LaPt4Zn (P-6m2)

This crystal was modelled from LaPt4Pd (P-6m2; itself a constructed crystal) by replacing Pd by Zn.

How was it computed?
The DFT code relaxed the cell in r2SCAN, with the DFT code's soft PAW datasets, plane waves to 500 eV, Gaussian smearing of 0.1 eV. A copy was also relaxed with PBEsol.

Computing times, on virtual CPUs of a shared AMD EPYC server
Method | k-points | One run
r2SCAN | 9×9×9 | 58 s on 1 CPU
PBEsol | 9×9×9 | 38 s on 1 CPU
r2SCAN+SOC | 9×9×9 | 70 s on 2 CPUs
HSE06 | 7×7×7 | 48 s on 6 CPUs
One run is the wall time to compute the 6-atom cell from scratch, at fixed geometry with those k-points, plus any analysis of its bands, orbitals and charges, which differs between methods.

A machine-learned potential finds that this structure, once disturbed, distorts and gains at least 7 meV per atom. The plasma energy is the unscreened one, from the bands' slopes on the Fermi surface, which was sampled on a fine grid of its own, and not on the k-mesh. It is not the plasmon's energy, which is shifted by transitions between bands. Among metals that have been measured, Drude fits to optical data mostly come within 10% of such values for simple and noble metals. They are up to about 40% lower for transition metals and their compounds, and lower still for strongly correlated ones. The mean over directions is a root mean square. Spin-orbit coupling can matter with Pt: in tests on metals with 5d elements, it lowered the plasma energy by 5% typically and 17% at most. The product ρλ of resistivity and mean free path follows from the Fermi surface alone, which was sampled on a fine grid of its own, and not on the k-mesh. It assumes one mean free path λ for all electrons, and gives neither ρ nor λ by itself. The smaller it is, the less resistivity a thin film's or wire's surfaces add. As a guide to real films it is rough: among metals that have been measured, fits to resistivity against thickness match it for some, and are larger for most, at times tenfold. The mean over directions is a harmonic one, and can be far from the value in any one direction: here the values in the basal plane and along c differ by a factor of up to 1.6. Spin-orbit coupling can matter with Pt: in tests on W and Pt, it raised ρλ by 10 to 25%.

Where are the atoms?
The crystal is hexagonal, P-6m2 (No. 187), with a = 5.465 Å, c = 4.284 Å. Its sites are Zn 1c (1/3, 2/3, 0); La 1a (0, 0, 0); Pt 1e (2/3, 1/3, 0), 3k (0.0036, 0.5018, 1/2).

What is known of its stability?
At 0 K, PBEsol finds no imaginary vibration at the zone centre, though the machine-learned potential PET-MAD-S 1.6 finds a vibration that is very soft or unstable.

What does the calculation predict?
Method | Formation energy (eV/atom) | Volume per atom (Å³) | Drude plasma energy (mean over directions), in eV | Resistivity times mean free path, ρλ (mean over directions), in 10⁻¹⁶ Ω m²
r2SCAN | −0.862 | 18.46 | 3.88 | 14.8
PBEsol | −0.760 | 18.08 | 3.93 | 13.2

It has no band gap in r2SCAN, and the states at the Fermi level are mainly Pt d. It has none in HSE06 either.